Relaxed structures from a DFT study of these cases:
- P in place of one Cu atom in the top plane of the Cu(100) surface
- P in place of one Cu atom 1.8 Å below the Cu(100) surface
- P in place of one Cu atom 3.6 Å below the Cu(100) surface
- P in place of one Cu atom 5.4 Å below the Cu(100) surface

They can include metastable forms, forms that only their symmetry keeps from distorting, and reference structures, such as a clean host or a free molecule. Many lattices were held, and may come from another functional. Learned potentials proposed many of the starting structures, and made any amorphous part.

A slab (62 Cu and 1 P atoms), relaxed in rev-vdW-DF2 with the first 18 atoms held:
63
Lattice="7.6515 0 0 0 7.6515 0 0 0 24.3" pbc="T T F"
Cu 1.275 1.275 5.5
Cu 3.826 1.275 5.5
Cu 6.376 1.275 5.5
Cu 1.275 3.826 5.5
Cu 3.826 3.826 5.5
Cu 6.376 3.826 5.5
Cu 1.275 6.376 5.5
Cu 3.826 6.376 5.5
Cu 6.376 6.376 5.5
Cu 0 0 7.303
Cu 2.55 0 7.303
Cu 5.101 0 7.303
Cu 0 2.55 7.303
Cu 2.55 2.55 7.303
Cu 5.101 2.55 7.303
Cu 0 5.101 7.303
Cu 2.55 5.101 7.303
Cu 5.101 5.101 7.303
Cu 1.276 1.276 9.114
Cu 3.825 1.276 9.115
Cu 6.375 1.275 9.117
Cu 1.276 3.825 9.115
Cu 3.825 3.825 9.116
Cu 6.375 3.825 9.118
Cu 1.275 6.375 9.117
Cu 3.825 6.375 9.118
Cu 6.375 6.375 9.115
Cu 0.002 0.003 10.924
Cu 2.549 0.006 10.918
Cu 5.097 0.003 10.925
Cu 0.006 2.549 10.918
Cu 2.549 2.549 10.938
Cu 5.094 2.549 10.918
Cu 0.002 5.097 10.925
Cu 2.549 5.094 10.918
Cu 5.097 5.097 10.925
Cu 1.267 1.267 12.748
Cu 3.83 1.268 12.747
Cu 6.374 1.279 12.725
Cu 1.268 3.83 12.747
Cu 3.83 3.83 12.747
Cu 6.374 3.816 12.724
Cu 1.279 6.374 12.724
Cu 3.816 6.374 12.724
Cu 6.373 6.374 12.707
Cu 2.545 2.545 14.524
Cu 5.103 5.104 14.531
Cu 7.641 5.103 14.53
Cu 5.103 7.641 14.532
Cu 7.64 7.641 14.531
Cu 5.11 2.547 14.56
Cu 7.632 2.546 14.56
Cu 2.546 5.11 14.56
Cu 2.546 7.632 14.56
Cu 6.369 1.238 16.338
Cu 1.288 1.288 16.298
Cu 3.8 1.288 16.298
Cu 1.288 3.8 16.298
Cu 3.8 3.8 16.297
Cu 6.37 3.858 16.337
Cu 1.235 6.369 16.338
Cu 3.855 6.37 16.337
P 6.374 6.372 16.274

A slab (62 Cu and 1 P atoms), relaxed in rev-vdW-DF2 with the first 18 atoms held:
63
Lattice="7.6515 0 0 0 7.6515 0 0 0 24.3" pbc="T T F"
Cu 1.275 1.275 5.5
Cu 3.826 1.275 5.5
Cu 6.376 1.275 5.5
Cu 1.275 3.826 5.5
Cu 3.826 3.826 5.5
Cu 6.376 3.826 5.5
Cu 1.275 6.376 5.5
Cu 3.826 6.376 5.5
Cu 6.376 6.376 5.5
Cu 0 0 7.303
Cu 2.55 0 7.303
Cu 5.101 0 7.303
Cu 0 2.55 7.303
Cu 2.55 2.55 7.303
Cu 5.101 2.55 7.303
Cu 0 5.101 7.303
Cu 2.55 5.101 7.303
Cu 5.101 5.101 7.303
Cu 1.276 1.276 9.113
Cu 3.826 1.273 9.118
Cu 6.376 1.276 9.113
Cu 1.273 3.826 9.118
Cu 3.826 3.826 9.126
Cu 6.378 3.826 9.118
Cu 1.276 6.376 9.113
Cu 3.826 6.379 9.118
Cu 6.376 6.376 9.113
Cu 0 0 10.922
Cu 2.546 0 10.929
Cu 5.105 0 10.929
Cu 0 2.546 10.929
Cu 2.546 2.546 10.929
Cu 5.106 2.546 10.929
Cu 0 5.106 10.929
Cu 2.546 5.106 10.929
Cu 5.106 5.106 10.929
Cu 3.826 1.281 12.733
Cu 1.281 3.826 12.733
Cu 3.826 3.826 12.726
Cu 6.37 3.826 12.733
Cu 3.825 6.371 12.733
Cu 1.278 1.279 12.755
Cu 6.373 1.279 12.755
Cu 1.278 6.374 12.755
Cu 6.373 6.374 12.755
P 0 0.001 14.514
Cu 2.57 0.001 14.542
Cu 5.081 0.001 14.542
Cu 0 2.571 14.542
Cu 0 5.082 14.541
Cu 2.566 2.567 14.55
Cu 5.085 2.567 14.55
Cu 2.566 5.086 14.55
Cu 5.085 5.086 14.55
Cu 1.283 1.284 16.275
Cu 3.826 1.276 16.313
Cu 6.368 1.284 16.275
Cu 1.276 3.827 16.313
Cu 3.826 3.826 16.332
Cu 6.375 3.827 16.313
Cu 1.283 6.369 16.275
Cu 3.825 6.376 16.313
Cu 6.368 6.369 16.275

A slab (62 Cu and 1 P atoms), relaxed in rev-vdW-DF2 with the first 18 atoms held:
63
Lattice="7.6515 0 0 0 7.6515 0 0 0 24.3" pbc="T T F"
Cu 1.275 1.275 5.5
Cu 3.826 1.275 5.5
Cu 6.376 1.275 5.5
Cu 1.275 3.826 5.5
Cu 3.826 3.826 5.5
Cu 6.376 3.826 5.5
Cu 1.275 6.376 5.5
Cu 3.826 6.376 5.5
Cu 6.376 6.376 5.5
Cu 0 0 7.303
Cu 2.55 0 7.303
Cu 5.101 0 7.303
Cu 0 2.55 7.303
Cu 2.55 2.55 7.303
Cu 5.101 2.55 7.303
Cu 0 5.101 7.303
Cu 2.55 5.101 7.303
Cu 5.101 5.101 7.303
Cu 1.276 1.276 9.095
Cu 3.824 1.276 9.112
Cu 6.378 1.276 9.112
Cu 1.276 3.824 9.112
Cu 3.822 3.822 9.116
Cu 6.38 3.822 9.116
Cu 1.276 6.378 9.112
Cu 3.822 6.38 9.116
Cu 6.38 6.38 9.116
Cu 2.553 -0.001 10.919
Cu 5.102 0.003 10.922
Cu 0 2.553 10.919
Cu 2.553 2.553 10.92
Cu 5.102 2.55 10.922
Cu 0.003 5.102 10.922
Cu 2.551 5.102 10.922
Cu 5.103 5.103 10.905
Cu -0.001 7.651 10.918
P 1.276 1.276 12.701
Cu 3.834 1.278 12.732
Cu 6.373 1.278 12.731
Cu 1.278 3.833 12.732
Cu 3.841 3.841 12.726
Cu 6.366 3.841 12.726
Cu 1.278 6.373 12.731
Cu 3.841 6.366 12.726
Cu 6.366 6.366 12.725
Cu 0.006 0.006 14.541
Cu 2.549 0.007 14.54
Cu 5.104 0 14.533
Cu 0.007 2.548 14.54
Cu 2.549 2.549 14.54
Cu 5.104 2.553 14.533
Cu 0 5.104 14.533
Cu 2.553 5.104 14.533
Cu 5.103 5.103 14.547
Cu 1.278 1.278 16.322
Cu 3.834 1.278 16.293
Cu 6.374 1.277 16.293
Cu 1.278 3.834 16.293
Cu 3.825 3.825 16.29
Cu 6.379 3.824 16.29
Cu 1.277 6.373 16.293
Cu 3.824 6.379 16.29
Cu 6.379 6.379 16.29

A slab (62 Cu and 1 P atoms), relaxed in rev-vdW-DF2 with the first 18 atoms held:
63
Lattice="7.6515 0 0 0 7.6515 0 0 0 24.3" pbc="T T F"
Cu 1.275 1.275 5.5
Cu 3.826 1.275 5.5
Cu 6.376 1.275 5.5
Cu 1.275 3.826 5.5
Cu 3.826 3.826 5.5
Cu 6.376 3.826 5.5
Cu 1.275 6.376 5.5
Cu 3.826 6.376 5.5
Cu 6.376 6.376 5.5
Cu 0 0 7.303
Cu 2.55 0 7.303
Cu 5.101 0 7.303
Cu 0 2.55 7.303
Cu 2.55 2.55 7.303
Cu 5.101 2.55 7.303
Cu 0 5.101 7.303
Cu 2.55 5.101 7.303
Cu 5.101 5.101 7.303
Cu 1.279 1.279 9.12
Cu 3.826 1.274 9.113
Cu 6.373 1.279 9.12
Cu 1.274 3.826 9.113
Cu 3.826 3.826 9.103
Cu 6.378 3.826 9.113
Cu 1.279 6.373 9.121
Cu 3.826 6.378 9.113
Cu 6.373 6.373 9.121
Cu 2.558 0 10.918
Cu 5.093 0 10.918
P 7.651 0.002 10.92
Cu 0 2.558 10.918
Cu 2.564 2.564 10.919
Cu 5.087 2.564 10.92
Cu 0 5.094 10.918
Cu 2.564 5.088 10.919
Cu 5.088 5.088 10.92
Cu 1.277 1.277 12.717
Cu 3.825 1.273 12.724
Cu 6.374 1.277 12.717
Cu 1.272 3.826 12.724
Cu 3.826 3.826 12.737
Cu 6.379 3.826 12.724
Cu 1.276 6.375 12.716
Cu 3.825 6.38 12.724
Cu 6.375 6.375 12.716
Cu 2.544 0.001 14.537
Cu 5.107 0.001 14.537
Cu 0 2.545 14.537
Cu 2.545 2.546 14.531
Cu 5.106 2.546 14.531
Cu 0 5.108 14.537
Cu 2.545 5.107 14.531
Cu 5.106 5.107 14.531
Cu 0 0.001 14.563
Cu 1.279 1.28 16.303
Cu 3.826 1.275 16.292
Cu 6.372 1.28 16.303
Cu 1.274 3.827 16.292
Cu 3.826 3.827 16.274
Cu 6.377 3.827 16.292
Cu 1.279 6.373 16.303
Cu 3.826 6.378 16.292
Cu 6.372 6.373 16.303
